Relaxed structures: amorphous SiO2/HfO2 with an oxide layer of 75% Tb and 25% Th

Each slab has the added oxide between SiO2 below and HfO2 above. Learned potentials melted, quenched and relaxed it. DFT then relaxed only its middle, for up to 12 steps.

A slab (Hf24O109Si24Tb6Th2), relaxed in r2SCAN:
165
Lattice="10.5 0 0 0 10.5 0 0 0 30" pbc="T T F"
O 1.498 8.148 5.485
O 4.139 8.991 5.615
O 9.318 9.075 5.587
O 3.448 6.298 5.905
O 6.758 9.815 5.854
Si 2.994 7.885 6.088
Si 0.307 8.926 6.276
O 0.81 10.486 6.379
Si 5.265 9.789 6.541
Si 8.231 9.89 6.513
O 5.073 0.924 6.715
O 8.931 0.849 6.904
O 4.364 3.748 6.946
O 0.397 2.699 7.157
Si 3.603 5.219 7.166
Si 0.012 1.104 7.268
Si 4.455 2.186 7.552
O 2.082 4.79 7.596
O 2.825 8.132 7.696
O 10.45 8.149 7.694
O 2.952 1.601 7.751
O 5.263 8.869 7.918
O 8.076 9.159 7.946
Si 1.056 3.74 8.266
O 4.382 6.175 8.273
O 8.307 6.559 8.365
Si 9.045 8.014 8.524
Si 4.171 7.804 8.554
O 0.596 0.721 8.766
O 5.297 2.321 8.951
Si 2.056 1.378 9.084
O 6.665 4.502 9.066
O 10.365 4.466 9.072
O 1.818 2.929 9.521
Si 7.421 5.86 9.512
Si 6.01 3.33 9.981
O 9.295 8.284 10.094
O 3.889 8.366 10.055
O 2.825 0.441 10.152
O 6.375 6.769 10.308
Si 9.883 4.546 10.608
O 8.518 5.434 10.668
O 7.057 2.369 10.799
Si 3.422 9.64 10.986
O 5.053 4.049 11.064
O 9.513 3.099 11.234
O 0.551 5.205 11.464
Si 9.161 8.572 11.674
O 2.233 9.053 11.917
O 4.633 10.235 11.871
Si 8.093 2.778 11.973
O 9.338 10.176 11.956
Tb 3.605 3.14 12.446
O 7.938 7.857 12.449
Th 6.284 6.101 12.45
O 10.424 7.917 12.475
O 7.501 4.072 12.748
Si 0.944 5.331 13.046
O 2.037 6.558 12.992
Si 1.482 8.092 12.965
O 8.478 1.766 13.202
Si 9.411 0.411 13.413
O 1.764 3.963 13.399
Si 4.547 0.088 13.528
O 3.412 1.32 13.524
O 4.669 4.145 13.985
O 10.134 5.575 13.97
O 0.331 0.858 14.062
O 5.909 0.669 14.156
O 4.181 9.149 14.167
O 7.099 6.286 14.326
O 1.297 8.572 14.48
O 8.78 9.885 14.528
Tb 8.984 7.411 14.671
Tb 8.363 4.089 14.859
Tb 1.64 2.488 15.114
O 3.854 6.173 15.357
Si 4.321 4.67 15.491
O 10.161 3.261 15.724
Tb 7.216 0.448 15.884
Tb 3.972 8.123 16.037
O 2.921 0.534 16.148
Th 0.71 9.975 16.113
O 7.711 2.518 16.261
O 3.177 3.752 16.273
O 5.77 4.656 16.349
O 8.326 5.746 16.37
O 9.545 8.411 16.706
Si 6.826 5.802 16.945
O 5.32 10.01 16.86
O 9.318 0.533 17.106
O 6.168 7.286 17.109
O 2.043 8.409 17.091
Si 4.073 0.489 17.253
O 1.166 2.105 17.339
Hf 9.465 2.433 17.48
O 4.507 1.906 17.974
Hf 2.346 3.447 18.29
O 0.941 4.768 18.414
O 7.005 5.056 18.436
O 7.389 9.965 18.539
Hf 9.29 8.932 18.588
O 3.569 10.173 18.605
O 4.103 4.528 18.726
O 4.042 7.612 18.701
O 0.644 10.024 18.662
O 7.585 2.288 18.837
Hf 5.827 3.347 18.872
Hf 5.957 8.426 18.904
Hf 2.14 8.543 19.073
O 0.168 7.578 19.316
O 7.899 7.583 19.253
O 10.025 2.257 19.501
O 2.375 1.988 19.869
Hf 7.395 0.747 20.111
Hf 0.657 5.759 20.117
Hf 3.958 0.816 20.24
Hf 0.6 0.86 20.184
Hf 7.479 5.895 20.238
Hf 4.009 5.993 20.154
O 5.625 1.959 20.371
O 2.311 7.05 20.429
O 5.767 7.093 20.419
O 5.731 9.905 20.527
O 9.224 10.183 20.538
O 5.876 4.556 20.639
O 9.277 5.032 20.628
O 2.323 4.602 20.681
O 2.318 9.944 20.717
O 0.535 0.61 22.306
O 4.02 0.603 22.3
O 7.54 0.605 22.305
O 0.537 5.859 22.3
O 4.036 5.856 22.303
O 7.518 5.858 22.305
O 0.53 3.337 22.503
O 4.029 3.326 22.487
O 7.525 3.332 22.493
O 0.535 8.582 22.492
O 4.033 8.579 22.495
O 7.537 8.582 22.503
Hf 2.283 4.45 22.784
Hf 9.277 4.447 22.786
Hf 5.775 4.452 22.788
Hf 2.284 9.7 22.786
Hf 5.783 9.693 22.784
Hf 9.287 9.701 22.792
Hf 0.531 1.864 23.889
Hf 4.027 1.863 23.881
Hf 7.528 1.866 23.883
Hf 0.535 7.116 23.883
Hf 4.032 7.112 23.887
Hf 7.531 7.111 23.889
O 5.778 0.572 24.248
O 2.279 0.572 24.261
O 9.285 0.573 24.263
O 2.284 3.014 24.312
O 5.775 3.012 24.312
O 9.273 3.013 24.311
O 2.284 5.822 24.255
O 5.777 5.82 24.266
O 9.28 5.822 24.252
O 2.282 8.264 24.313
O 5.782 8.262 24.314
O 9.287 8.262 24.315

A slab (Hf24O109Si24Tb6Th2), relaxed in r2SCAN:
165
Lattice="10.5 0 0 0 10.5 0 0 0 30" pbc="T T F"
O 9.98 6.447 5.428
O 8.835 9.25 5.448
O 1.002 4.284 5.774
O 8.344 1.584 5.855
Si 9.176 7.733 6.066
O 4.013 0.08 6.229
O 3.7 4.014 6.191
O 8.813 4.104 6.169
O 5.351 8.254 6.222
O 2.123 1.965 6.295
Si 10.143 5.045 6.268
O 7.734 7.048 6.258
Si 8.335 0.041 6.377
O 6.27 3.27 6.44
Si 2.203 3.553 6.599
Si 7.845 2.907 6.69
O 1.362 9.98 6.653
O 6.756 10.362 6.717
O 5.545 5.747 6.81
Si 5.262 9.753 6.846
Si 2.582 0.539 6.882
Si 6.294 7.138 6.939
Si 5.084 4.227 7.008
O 10.095 8.07 7.363
O 9.394 0.018 7.632
Si 0.196 9.522 7.718
O 10.331 5.324 7.87
O 1.98 3.914 8.188
O 7.871 2.614 8.305
O 4.989 9.603 8.432
O 2.798 0.661 8.481
O 6.611 7.559 8.487
O 4.756 4.007 8.577
Si 0.583 4.335 8.917
O 10.26 2.956 9.09
O 0.914 9.46 9.167
Si 5.385 8.187 9.368
O 4.469 6.735 9.497
Si 8.783 2.626 9.588
Si 1.886 0.168 9.765
Si 4.717 5.125 9.847
O 0.936 5.148 10.225
O 0.938 1.284 10.479
O 8.847 1.266 10.541
O 8.318 3.869 10.471
O 6.067 5.022 10.755
O 5.785 8.797 10.758
O 3.601 4.541 10.879
O 6.236 2.32 11.103
O 2.776 10.198 11.071
Si 6.9 3.742 11.303
Tb 6.582 0.146 11.533
Si 10.194 1.264 11.534
Si 0.814 5.624 11.741
O 1.185 7.167 11.938
O 2.945 2.216 12.008
Si 3.182 3.796 12.243
O 9.796 5.312 12.198
Si 3.294 0.654 12.348
O 10.328 10.427 12.389
O 9.983 2.617 12.471
O 4.809 0.397 12.712
O 1.788 4.642 12.652
O 7.561 3.923 12.812
Si 9.177 3.989 12.901
O 7.808 9.582 12.995
Th 0.977 8.829 13.344
O 3.973 3.976 13.644
O 2.387 0.24 13.666
O 8.607 7.247 14.107
Si 7.62 8.574 14.185
O 6.027 8.111 14.25
O 9.432 4.463 14.484
O 3.221 7.797 14.496
O 0.564 6.488 14.69
Si 9.506 6.131 14.902
Si 4.645 8.424 14.993
Th 2.767 5.347 15.062
Tb 3.168 1.556 15.536
O 0.478 9.223 15.518
O 4.302 9.937 15.483
O 7.963 9.319 15.623
O 10.068 1.68 15.746
O 1.861 3.479 15.846
O 9.018 5.921 16.425
Hf 9.624 10.492 16.415
Tb 10.309 3.673 16.542
O 4.494 5.042 16.525
O 4.86 7.874 16.556
Tb 2.376 8.8 16.63
O 4.911 1.47 16.935
Tb 6.205 9.989 16.988
O 2.053 0.533 17.144
O 2.263 6.518 17.062
O 7.926 0.808 17.256
Hf 4.638 6.321 17.89
O 10.151 0.041 18.438
O 0.096 5.112 18.447
O 6.999 8.362 18.411
Tb 8.469 6.633 18.462
O 10.155 2.557 18.684
O 2.991 2.851 18.685
O 10.377 7.852 18.68
O 2.975 8.246 18.666
Hf 4.898 1.878 18.815
O 6.817 2.83 18.794
O 6.246 5.624 18.942
Hf 1.523 1.287 18.951
Hf 1.482 6.563 19.012
Hf 8.378 1.401 19.091
O 6.184 0.303 19.242
O 3.437 5.675 19.373
O 3.541 0.514 19.53
Hf 10.208 4.041 20.2
Hf 6.833 4.174 20.248
O 8.555 5.208 20.162
Hf 6.802 9.118 20.246
Hf 10.157 9.191 20.195
Hf 2.97 4.012 20.342
Hf 3.105 9.251 20.347
O 1.297 10.411 20.385
O 8.481 10.426 20.419
O 4.907 3.155 20.64
O 1.32 5.226 20.619
O 1.388 2.66 20.719
O 8.452 7.929 20.72
O 4.948 8.342 20.741
O 8.448 2.749 20.764
O 1.444 7.927 20.762
O 3.171 3.933 22.411
O 6.676 3.938 22.413
O 10.173 3.934 22.407
O 3.186 9.187 22.418
O 6.682 9.188 22.423
O 10.178 9.184 22.42
O 3.178 1.411 22.608
O 6.678 1.414 22.614
O 10.178 1.41 22.602
O 3.178 6.664 22.605
O 6.677 6.664 22.613
O 10.178 6.663 22.606
Hf 1.427 2.528 22.892
Hf 4.927 2.529 22.899
Hf 8.429 2.529 22.895
Hf 1.428 7.779 22.9
Hf 4.929 7.78 22.905
Hf 8.429 7.783 22.905
Hf 3.174 5.193 23.992
Hf 6.676 5.194 23.997
Hf 10.175 5.193 23.99
Hf 3.179 10.445 24
Hf 6.679 10.446 24.004
Hf 10.18 10.447 23.998
O 1.426 1.097 24.423
O 4.926 1.096 24.428
O 8.433 1.097 24.425
O 1.424 3.904 24.361
O 4.925 3.903 24.366
O 8.427 3.905 24.364
O 1.426 6.343 24.421
O 4.923 6.343 24.428
O 8.428 6.344 24.425
O 1.431 9.155 24.369
O 4.929 9.157 24.374
O 8.43 9.156 24.377

A slab (Hf24O109Si24Tb6Th2), relaxed in r2SCAN:
165
Lattice="10.5 0 0 0 10.5 0 0 0 29" pbc="T T F"
O 6.786 10.088 5.084
O 1.712 0.873 5.212
O 9.535 0.22 5.289
O 4.285 0.281 5.277
O 4.627 8.132 5.343
O 7.779 2.079 5.643
O 3.583 2.873 5.636
O 4.343 5.45 5.591
O 2.183 6.984 5.659
Si 5.308 9.598 5.694
Si 8.001 0.454 5.822
Si 3.167 1.306 5.845
Si 0.483 0.132 6.024
O 9.868 6.897 5.968
Si 3.774 6.914 6.055
O 8.024 4.979 6.235
O 0.832 9.074 6.297
Si 4.42 4.039 6.419
Si 0.841 7.464 6.446
Si 7.532 3.424 6.567
O 5.934 3.531 6.625
Si 8.569 6.41 6.857
O 7.524 7.674 7.099
O 5.565 9.463 7.291
O 3.092 1.121 7.45
O 7.997 10.326 7.351
O 0.487 0.898 7.471
O 3.866 6.94 7.699
O 8.294 2.97 7.918
O 3.903 4.361 7.933
Si 7.041 9.083 7.853
O 1.005 6.893 7.97
Si 1.804 0.98 8.415
O 9.058 6.115 8.368
Si 3.947 5.738 8.806
Si 0.033 6.162 9.035
O 1.647 2.348 9.245
O 2.011 10.173 9.339
O 6.942 8.929 9.443
Si 8.217 2.66 9.508
O 0.482 4.674 9.558
O 9.437 1.601 9.748
O 5.31 5.746 9.723
O 2.793 6.111 9.893
O 6.86 1.896 10.042
O 4.35 9.2 10.17
Si 1.159 3.401 10.317
O 10.495 7.164 10.296
O 8.417 3.926 10.527
Si 3.002 10.008 10.634
Si 5.871 9.025 10.664
O 2.514 3.929 11.104
O 3.361 0.955 11.152
Si 9.844 1.386 11.312
Si 5.592 6.091 11.303
Si 2.734 5.525 11.402
O 0.273 2.751 11.539
O 5.949 7.649 11.514
O 0.218 0.106 11.639
Si 6.875 1.297 11.573
O 6.343 10.236 11.633
O 2.282 9.115 11.813
O 6.752 5.219 11.944
Si 0.041 6.861 11.863
Si 8.25 4.596 12.044
O 8.431 1.22 12.072
O 4.177 5.734 12.106
O 9.415 5.777 12.234
O 1.461 6.063 12.251
Tb 3.756 2.374 12.634
O 6.003 2.072 12.655
O 10.47 8.208 12.704
Si 0.933 9.539 12.652
O 8.542 3.694 13.304
O 2.216 3.316 13.794
Tb 0.351 4.305 14.136
O 1.094 10.141 14.111
O 3.889 1.029 14.313
Th 6.234 0.265 14.675
O 7.471 5.906 14.949
O 8.091 1.38 15.118
O 7.662 9.055 15.126
O 4.763 4.69 15.423
Tb 7.464 3.661 15.477
O 2.442 8.17 15.49
O 4.786 9.282 15.51
Hf 2.859 10.132 15.483
Tb 9.52 10.245 15.747
Tb 3.226 3.125 15.808
O 9.525 4.197 15.803
Th 4.443 6.871 15.751
O 1.565 4.732 15.99
Hf 8.081 7.263 16.124
O 9.963 8.069 16.074
O 1.791 1.233 16.159
O 5.691 1.761 16.339
O 6.325 7.029 17.26
Hf 0.148 4.691 17.409
Tb 1.195 8.175 17.512
O 3.379 6.814 17.571
O 8.968 6.104 17.662
O 2.85 9.947 17.706
O 0.078 10.201 17.692
O 7.903 10.246 17.706
O 0.035 2.742 17.861
O 7.74 2.931 17.893
O 2.858 2.837 17.959
Hf 6.662 1.284 18.067
Hf 1.368 1.248 18.194
O 1.042 6.245 18.547
O 4.975 1.167 19.189
O 4.774 5.002 19.249
Hf 6.236 6.57 19.218
Hf 3.009 6.36 19.438
O 10.178 8.299 19.412
Hf 9.134 9.97 19.361
Hf 9.112 2.793 19.454
Hf 3.794 9.794 19.505
Hf 3.889 3.142 19.554
O 10.069 4.524 19.572
Hf 9.416 6.445 19.605
O 4.857 8.034 19.563
O 10.257 1.123 19.729
O 2.49 1.079 19.934
O 7.672 1.183 19.935
O 7.513 5.096 19.938
O 7.66 7.921 19.877
O 2.347 8.289 19.918
O 2.409 4.506 20.032
O 3.566 2.929 21.588
O 8.817 2.925 21.584
O 3.567 6.428 21.587
O 8.816 6.424 21.585
O 3.566 9.926 21.587
O 8.816 9.923 21.585
O 1.038 2.925 21.784
O 6.289 2.924 21.782
O 1.038 6.427 21.782
O 6.287 6.424 21.78
O 1.038 9.927 21.783
O 6.287 9.925 21.781
Hf 2.15 1.176 22.071
Hf 7.4 1.175 22.067
Hf 2.151 4.678 22.071
Hf 7.402 4.675 22.067
Hf 2.152 8.177 22.07
Hf 7.4 8.175 22.068
Hf 4.816 2.925 23.172
Hf 10.063 2.924 23.171
Hf 4.814 6.424 23.171
Hf 10.063 6.424 23.171
Hf 4.815 9.924 23.172
Hf 10.065 9.924 23.172
O 3.517 1.178 23.545
O 8.766 1.177 23.543
O 3.517 4.681 23.547
O 8.767 4.676 23.544
O 3.518 8.178 23.546
O 8.767 8.175 23.543
O 0.709 1.174 23.595
O 5.959 1.174 23.594
O 0.708 4.675 23.593
O 5.959 4.674 23.593
O 0.709 8.175 23.595
O 5.96 8.174 23.591

A slab (Hf24O109Si24Tb6Th2), relaxed in r2SCAN:
165
Lattice="10.5 0 0 0 10.5 0 0 0 29" pbc="T T F"
O 9.969 1.146 5.248
O 10.209 9.089 5.161
O 5.078 9.391 5.226
O 7.659 10.104 5.151
O 5.818 1.536 5.266
O 4.571 6.675 5.342
O 2.568 8.235 5.361
O 1.618 2.688 5.511
Si 6.171 0 5.727
O 4.926 4.071 5.713
Si 9.177 10.267 5.681
O 2.42 5.132 5.752
Si 4.148 8.184 5.815
O 7.561 3.459 5.9
Si 1.2 8.951 5.875
O 1.77 10.483 5.887
Si 0.911 1.338 6.017
Si 6.017 2.934 6.105
Si 4.015 5.354 6.13
Si 1.333 4.062 6.346
O 10.188 4.301 6.353
Si 8.727 3.839 6.99
O 0.701 8.116 7.179
O 9.097 10.41 7.321
O 6.209 0.022 7.357
O 4.386 8.223 7.438
O 0.667 1.459 7.617
O 5.759 2.565 7.676
O 4.184 5.686 7.739
O 1.819 3.884 7.867
O 8.077 5.046 7.851
O 8.884 2.545 7.963
Si 9.695 1.157 8.207
Si 5.887 1.155 8.467
Si 4.749 7.035 8.498
O 6.361 6.863 8.708
Si 0.97 7.788 8.714
O 1.59 6.259 8.994
O 4.405 1.337 9.219
Si 7.332 5.659 9.162
Si 1.782 4.624 9.296
O 9.992 7.883 9.32
O 1.97 8.87 9.362
O 6.977 0.837 9.63
O 9.6 0.741 9.767
O 6.505 4.428 9.786
O 3.194 3.914 9.89
O 4.105 7.405 9.923
O 0.581 4.125 10.23
Si 3.758 2.408 10.296
O 8.175 6.389 10.429
Si 8.205 0.261 10.536
Si 3.088 8.557 10.516
Si 9.07 7.776 10.608
O 8.179 9.127 10.671
O 3.784 9.814 11.114
O 2.69 1.735 11.304
O 5.066 2.709 11.281
Si 6.014 4.022 11.274
O 2.234 7.642 11.638
Tb 0.845 2.816 11.877
O 9.989 7.541 11.942
O 8.228 0.925 11.98
O 5.372 5.315 11.992
O 7.358 3.7 12.135
Si 0.942 7.855 12.662
O 2.062 4.346 12.808
Tb 4.138 0.441 12.94
Tb 3.634 6.251 13.123
Tb 7.323 5.797 13.205
O 4.637 8.6 13.226
O 0.991 9.38 13.226
Hf 7.807 2.172 13.482
O 9.828 2.668 13.622
O 7.382 8.126 13.734
O 1.312 6.831 13.829
O 6.169 1.073 14.029
O 2.655 2.233 14.228
Si 5.804 8.101 14.171
Si 2.336 3.815 14.319
O 5.548 6.491 14.324
O 7.204 4.04 14.706
O 3.461 4.839 14.872
O 3.35 10.305 14.918
O 8.568 6.128 15.129
Hf 1.459 9.497 15.187
O 1.042 4.021 15.344
O 8.342 1.54 15.442
O 0.919 0.9 15.693
O 4.734 2.421 15.739
Hf 10.163 2.462 15.693
O 5.841 8.749 15.681
O 2.733 7.978 15.79
O 10.488 8.327 15.916
Si 7.843 4.904 15.95
Th 8.317 8.235 16.023
Tb 1.284 6.271 16.078
Hf 6.342 1.241 16.174
Hf 3.092 1.419 16.23
O 9.009 4.037 16.643
Hf 4.154 8.951 16.842
Tb 4.675 4.31 16.899
O 6.706 5.529 16.967
O 4.748 0.339 17.138
O 3.087 5.82 17.226
O 7.574 10.092 17.28
O 2.326 10.034 17.376
O 6.599 2.712 17.481
O 2.733 2.909 17.584
O 10.399 2.226 17.99
O 8.624 7.046 17.957
O 0.953 6.735 18.325
O 4.861 7.797 18.293
Th 8.391 3.145 18.756
Hf 6.497 6.501 18.94
O 10.068 9.49 18.897
O 4.921 5.32 19.043
Hf 3.147 6.424 19.046
Hf 1.407 3.068 19.106
Hf 8.181 9.894 19.143
Hf 1.454 9.925 19.195
O 10.281 4.476 19.312
Hf 9.925 6.373 19.423
O 2.056 1.256 19.736
O 7.788 5.126 19.723
O 7.88 1.208 19.774
O 2.376 4.737 19.791
O 7.418 8.199 19.811
O 2.468 8.321 19.763
O 0.953 3.029 21.388
O 6.203 3.032 21.392
O 0.958 6.532 21.391
O 6.206 6.53 21.391
O 0.956 10.034 21.391
O 6.206 10.033 21.393
O 3.481 3.031 21.59
O 8.732 3.03 21.588
O 3.485 6.529 21.589
O 8.734 6.531 21.586
O 3.484 10.031 21.589
O 8.733 10.031 21.595
Hf 2.37 1.28 21.874
Hf 7.621 1.281 21.878
Hf 2.371 4.781 21.875
Hf 7.62 4.78 21.875
Hf 2.373 8.28 21.875
Hf 7.622 8.28 21.877
Hf 4.956 3.03 22.979
Hf 10.207 3.029 22.976
Hf 4.958 6.529 22.978
Hf 10.207 6.529 22.976
Hf 4.958 10.031 22.978
Hf 10.21 10.029 22.979
O 1.006 1.281 23.348
O 1.003 4.78 23.346
O 6.253 4.779 23.348
O 1.005 8.282 23.347
O 6.255 8.279 23.349
O 3.813 1.281 23.401
O 6.254 1.282 23.35
O 9.064 1.282 23.403
O 3.811 4.781 23.404
O 9.062 4.781 23.399
O 3.814 8.281 23.4
O 9.064 8.278 23.403

A slab (Hf24O109Si24Tb6Th2), relaxed in r2SCAN:
165
Lattice="10.5 0 0 0 10.5 0 0 0 30" pbc="T T F"
O 7.376 3.233 5.267
O 6.539 0.26 5.675
Si 7.037 1.801 6.052
O 9.09 5.178 6.167
O 6.461 5.6 6.221
Si 7.638 4.477 6.308
O 8.537 1.467 6.58
O 10.352 9.984 6.636
O 4.227 7.091 6.681
O 6.605 8.215 6.739
O 5.668 2.308 6.792
O 0.634 2.072 6.86
O 10.481 7.232 6.895
Si 6.073 9.755 6.891
Si 5.798 6.813 7.05
O 4.453 9.65 7.028
Si 9.944 0.983 7.166
O 2.06 8.692 7.162
O 3.15 3.108 7.257
O 0.946 4.693 7.269
Si 10.15 5.696 7.292
Si 0.469 8.68 7.412
Si 3.575 8.362 7.498
Si 1.544 3.213 7.598
O 7.687 3.846 7.806
Si 4.573 2.698 7.918
O 6.627 10.364 8.307
O 5.784 6.479 8.657
O 9.738 0.863 8.767
O 5.279 3.87 8.832
O 9.519 5.755 8.786
O 4.537 1.378 8.874
O 0.088 8.867 8.994
O 3.736 7.984 9.087
O 1.504 2.949 9.186
Si 6.876 3.673 9.19
Si 5.978 0.838 9.439
Si 9.586 9.966 9.649
O 6.978 2.111 9.671
Si 4.741 6.936 9.823
O 8.18 9.299 9.912
Si 9.139 5.231 10.242
O 3.851 5.643 10.23
O 7.619 4.624 10.28
Si 1.097 3.291 10.723
O 10.17 4.069 10.705
O 5.744 0.163 10.919
O 5.505 7.531 11.09
O 9.223 6.594 11.161
O 10.067 10.315 11.154
O 2.202 4.16 11.511
Tb 7.199 8.637 11.637
O 1.011 1.951 11.68
Si 3.359 5.296 11.727
Si 0.161 0.705 12.313
Si 5.763 0.684 12.5
O 2.944 6.616 12.52
O 5.853 2.301 12.583
O 4.61 4.649 12.626
Si 9.704 6.7 12.721
O 0.552 7.548 12.963
O 1.301 10.176 13.028
O 6.986 10.355 13.133
O 9.551 5.211 13.249
O 8.536 7.69 13.338
O 4.533 0.157 13.429
O 9.648 1.169 13.456
Si 5.227 3.469 13.569
Si 1.067 8.753 13.925
O 6.178 7.891 14.142
Tb 2.687 1.095 14.314
Tb 4.086 6.969 14.286
O 4.05 2.81 14.499
O 6.317 4.119 14.586
O 2.484 8.532 14.698
Si 7.681 7.743 14.761
Th 8.698 3.978 14.859
O 10.466 9.075 15.028
Tb 5.866 9.982 15.257
Hf 9.554 0.339 15.405
O 3.019 5.381 15.382
O 0.824 1.348 15.493
O 7.894 1.571 15.596
O 7.993 6.385 15.597
O 7.911 9.13 15.586
O 0.018 5.083 15.748
O 3.368 0.351 16.192
Si 1.58 5.167 16.213
O 4.698 8.328 16.264
Tb 4.204 3.691 16.647
O 1.975 3.698 16.87
O 8.485 3.859 17.001
Hf 2.967 8.994 16.963
O 1.617 6.605 17.086
O 9.633 0.843 17.404
O 5.869 2.288 17.38
Hf 7.974 1.933 17.633
Tb 1.445 1.503 17.681
Th 8.888 6.204 17.782
O 1.388 9.674 18.178
O 4.093 5.09 18.439
O 6.88 5.278 18.545
O 4.018 10.089 18.495
O 6.963 0.319 18.608
O 3.44 2.461 18.687
O 0.132 5.043 18.657
O 3.465 7.602 18.681
O 7.224 7.825 18.705
Hf 5.097 1.24 18.943
Hf 5.413 6.709 18.987
Hf 1.565 6.55 19.101
O 10.277 7.618 19.067
O 8.493 2.852 19.515
O 0.693 2.205 19.566
Hf 0.368 9.378 20.015
Hf 7.072 9.369 20.039
Hf 3.761 3.957 20.055
O 5.496 2.81 20.229
Hf 10.358 3.778 20.154
Hf 7.106 4.12 20.193
Hf 3.543 9.092 20.218
O 5.364 8.058 20.422
O 1.949 5 20.5
O 1.815 7.947 20.546
O 8.947 10.015 20.512
O 5.327 5.365 20.626
O 5.361 0.048 20.651
O 8.787 5.209 20.66
O 1.995 10.472 20.671
O 0.144 4.032 22.282
O 3.638 4.033 22.281
O 7.141 4.037 22.276
O 0.139 9.283 22.279
O 3.647 9.284 22.277
O 7.138 9.285 22.279
O 0.14 1.308 22.479
O 3.644 1.308 22.473
O 7.142 1.313 22.463
O 0.144 6.558 22.474
O 3.641 6.56 22.471
O 7.141 6.561 22.472
Hf 1.891 0.196 22.762
Hf 5.394 0.193 22.761
Hf 8.889 0.196 22.763
Hf 1.892 5.443 22.767
Hf 5.39 5.445 22.762
Hf 8.891 5.447 22.762
Hf 0.141 2.781 23.866
Hf 3.643 2.778 23.864
Hf 7.141 2.779 23.858
Hf 0.142 8.029 23.862
Hf 3.643 8.029 23.862
Hf 7.14 8.03 23.863
O 1.891 4.071 24.24
O 5.39 4.07 24.232
O 8.89 4.073 24.233
O 1.892 9.322 24.231
O 5.391 9.322 24.237
O 8.886 9.323 24.234
O 1.893 1.63 24.29
O 5.396 1.629 24.287
O 8.886 1.632 24.289
O 1.893 6.882 24.29
O 5.39 6.879 24.289
O 8.891 6.881 24.288
